Relaxed point defects in Eu6ClF13 (P3)

Each is one defect in a periodic cell, named by the atoms that it adds and removes. Nearby atoms may have rearranged, and its site needn't be the most stable one. Unless it was free, the lattice is the bulk crystal's, which may come from another functional.

One interstitial He atom (Cl3Eu18F39He, net moment 120 μB), relaxed in r2SCAN with the lattice free:
61
Lattice="9.7871 0 3.9557 -4.8935 8.4751 3.9556 -4.8936 -8.4753 3.9558" pbc="T T T"
F -3.227 -4.696 2.937
F -0.139 -2.577 2.95
Eu -2.49 -2.359 2.934
Eu 3.309 -0.946 2.934
F 5.701 -0.415 2.937
He 0 0.028 2.926
F 2.323 1.2 2.95
F -2.18 1.442 2.95
Eu -0.815 3.369 2.934
F -2.471 5.176 2.938
F -4.709 -6.066 4.924
Eu -2.334 -5.981 4.944
F 2.523 -5.2 4.878
F -1.636 -3.662 4.886
Eu 0.865 -3.429 4.948
Cl -4.894 -2.804 4.914
Cl 4.895 -2.804 4.914
F 1.977 -1.33 4.913
F -2.158 -1.014 4.913
F 7.628 -1.013 4.924
F -5.782 0.449 4.878
F 4.01 0.445 4.886
Eu -3.42 0.998 4.948
Eu 6.367 1.001 4.944
F 0.184 2.409 4.913
Eu 2.558 2.495 4.948
F -2.371 3.281 4.886
F 3.263 4.816 4.878
Eu -4.03 5.045 4.944
Cl 0.001 5.672 4.914
F -2.916 7.144 4.925
F 0.005 -5.628 5.712
F -4.894 2.843 5.713
F 4.892 2.85 5.712
F 2.754 -7.069 6.905
Eu 4.08 -5.117 6.891
F -3.228 -4.693 6.895
F 2.426 -3.3 6.892
F -0.127 -2.524 6.903
Eu -2.483 -2.352 6.888
Eu -6.489 -0.942 6.891
Eu 3.299 -0.943 6.888
F -4.088 -0.418 6.892
F 5.699 -0.418 6.895
F -7.517 1.183 6.905
F 2.27 1.183 6.904
F -2.139 1.405 6.904
Eu -0.812 3.36 6.888
F 1.665 3.782 6.892
F -2.467 5.175 6.895
F 4.766 5.951 6.905
Eu 2.412 6.123 6.891
F 2.519 -5.194 8.827
F -5.775 0.449 8.827
F 3.26 4.809 8.827
Eu 0.862 -3.422 8.9
F 1.979 -1.33 8.874
F -2.159 -1.016 8.874
Eu -3.412 0.998 8.9
F 0.183 2.41 8.874
Eu 2.553 2.488 8.9
